Relaxed structures from a DFT study of the aqueous equilibrium [MoCl5(H2O)] + Cl⁻ ⇌ [MoCl6]⁻ + H2O

They can include metastable forms and fragments. Learned potentials proposed many of the starting structures.

A dissolved species (5 Cl, 2 H, 1 Mo and 1 O atoms, doublet), relaxed in B3LYP-D4 in a continuum of water:
9
pbc="F F F"
Mo -0.4 0.358 -0.404
Cl -1.688 0.856 1.496
Cl 0.902 2.205 0.011
Cl -1.382 -1.724 -0.502
Cl -1.882 1.38 -1.8
Cl 1.02 -0.233 -2.174
O 1.03 -0.635 0.93
H 1.616 -1.34 0.602
H 0.783 -0.868 1.842

A dissolved species with 12 outer waters (5 Cl, 26 H, 1 Mo and 13 O atoms, doublet), relaxed in B3LYP-D4 in a continuum of water:
45
pbc="F F F"
Mo -3.987 0.873 -1.943
Cl -4.865 -1.248 -2.326
Cl -5.117 0.989 0.104
Cl -2.698 0.76 -3.887
Cl -5.752 1.882 -3.085
Cl -3.015 2.98 -1.474
O -2.457 0.022 -0.958
H -1.829 -0.713 -1.346
H -2.134 0.297 -0.013
O -0.879 -1.734 2.519
H -1.224 -0.879 2.164
H -1.648 -2.198 2.885
O 1.137 -1.114 4.312
H 1.372 -1.933 4.774
H 0.406 -1.369 3.699
O 3.255 -0.047 2.872
H 2.524 -0.448 3.399
H 3.099 -0.372 1.958
O 0.864 0.01 -3.154
H 0.241 -0.644 -2.756
H 0.698 -0.02 -4.109
O 2.401 -0.763 0.31
H 1.815 0.034 0.332
H 2.85 -0.725 -0.568
O -0.858 -1.702 -1.844
H -0.384 -2.12 -1.054
H -1.279 -2.424 -2.337
O 0.43 -2.647 0.232
H 1.199 -2.021 0.263
H -0.084 -2.428 1.043
O 0.36 2.432 -1.931
H 0.49 1.59 -2.43
H -0.597 2.594 -1.951
O 2.519 2.548 2.385
H 2.103 2.925 3.175
H 2.817 1.64 2.656
O -1.56 0.634 1.322
H -0.654 1.02 1.107
H -2.056 1.324 1.79
O 0.803 1.447 0.564
H 1.362 1.997 1.165
H 0.701 1.917 -0.302
O 3.406 -0.564 -2.259
H 2.524 -0.393 -2.669
H 3.7 -1.408 -2.634

A dissolved species (6 Cl and 1 Mo atoms, charge -1, doublet), relaxed in B3LYP-D4 in a continuum of water:
7
pbc="F F F"
Mo 0 0 0
Cl 0.465 2.268 0.412
Cl 2.22 -0.542 0.565
Cl -0.651 -0.258 2.247
Cl 0.651 0.258 -2.247
Cl -0.464 -2.268 -0.413
Cl -2.22 0.542 -0.565

A dissolved species (6 Cl and 1 Mo atoms, charge -1, doublet), relaxed in B3LYP-D4 in a continuum of water:
7
pbc="F F F"
Mo 0 0 0
Cl 0.998 -2.05 -0.631
Cl -1.202 -1.097 1.666
Cl 1.202 1.097 -1.666
Cl 1.763 0.386 1.529
Cl -1.763 -0.387 -1.529
Cl -0.998 2.05 0.63

A dissolved species with 12 outer waters (6 Cl, 24 H, 1 Mo and 12 O atoms, charge -1, doublet), relaxed in B3LYP-D4 in a continuum of water:
43
pbc="F F F"
Mo -1.445 0.37 -3.96
Cl -1.665 -1.829 -4.718
Cl -3.588 0.23 -2.912
Cl 0.649 0.54 -5.017
Cl -0.462 -0.3 -1.994
Cl -2.491 1.219 -5.848
Cl -1.227 2.665 -3.195
O -1.53 2.532 0.146
H -0.609 2.338 0.445
H -1.462 2.637 -0.819
O 1.966 -3.771 2.57
H 1.569 -3.436 1.723
H 2.639 -4.414 2.299
O 2.901 -1.166 2.941
H 2.661 -2.121 2.909
H 3.023 -0.926 1.999
O 1.001 1.854 1.052
H 1.479 2.584 1.474
H 0.751 1.237 1.803
O 0.416 0.114 2.988
H -0.217 -0.512 2.566
H 1.27 -0.379 3.047
O -5.287 0.726 1.928
H -4.466 0.57 1.406
H -5.026 0.567 2.847
O 0.884 -2.594 0.365
H 1.474 -1.809 0.275
H 0.051 -2.232 0.741
O -1.362 -1.528 1.619
H -1.989 -0.912 1.157
H -1.915 -2.141 2.125
O 1.749 2.516 -1.689
H 0.942 2.597 -2.227
H 1.431 2.26 -0.802
O -2.996 0.279 0.422
H -3.235 0.055 -0.493
H -2.46 1.115 0.343
O 2.608 -0.398 0.239
H 2.949 -0.238 -0.673
H 2.104 0.414 0.453
O 3.316 0.35 -2.332
H 2.86 -0.203 -2.983
H 2.736 1.143 -2.217

A dissolved species with 12 outer waters (6 Cl, 24 H, 1 Mo and 12 O atoms, charge -1, doublet), relaxed in B3LYP-D4 in a continuum of water:
43
pbc="F F F"
Mo 1.044 3.041 2.423
Cl 2.569 1.312 2.755
Cl -0.092 2.501 4.396
Cl 2.2 3.582 0.379
Cl 2.436 4.514 3.59
Cl -0.338 1.555 1.2
Cl -0.473 4.737 1.943
O 2.268 -1.849 0.173
H 3.074 -2.357 0.346
H 1.743 -2.373 -0.496
O 0.249 0.767 -2.704
H 1.007 0.665 -2.073
H -0.557 0.473 -2.219
O 2.457 0.571 -1.119
H 2.441 -0.255 -0.579
H 2.428 1.308 -0.486
O -0.258 3.433 -2.021
H 0.377 3.593 -1.302
H -0.03 2.528 -2.345
O 0.617 -3.102 -1.535
H -0.202 -2.807 -1.073
H 0.621 -2.621 -2.397
O -2.726 2.73 -1.022
H -1.846 3.075 -1.319
H -2.784 2.962 -0.083
O -1.503 -2.142 0.022
H -1.733 -1.285 -0.408
H -0.928 -1.915 0.787
O 1.377 -1.87 4.643
H 0.994 -1.789 3.739
H 0.995 -2.685 4.999
O 0.343 -1.525 2.076
H 0.187 -0.564 2.072
H 1.107 -1.65 1.458
O 0.727 -1.67 -3.914
H 0.009 -1.874 -4.533
H 0.532 -0.758 -3.585
O -2.152 0.097 -1.472
H -2.781 -0.201 -2.147
H -2.436 1.018 -1.238
O -3.805 -3.397 0.879
H -2.984 -2.924 0.597
H -4.172 -2.847 1.587
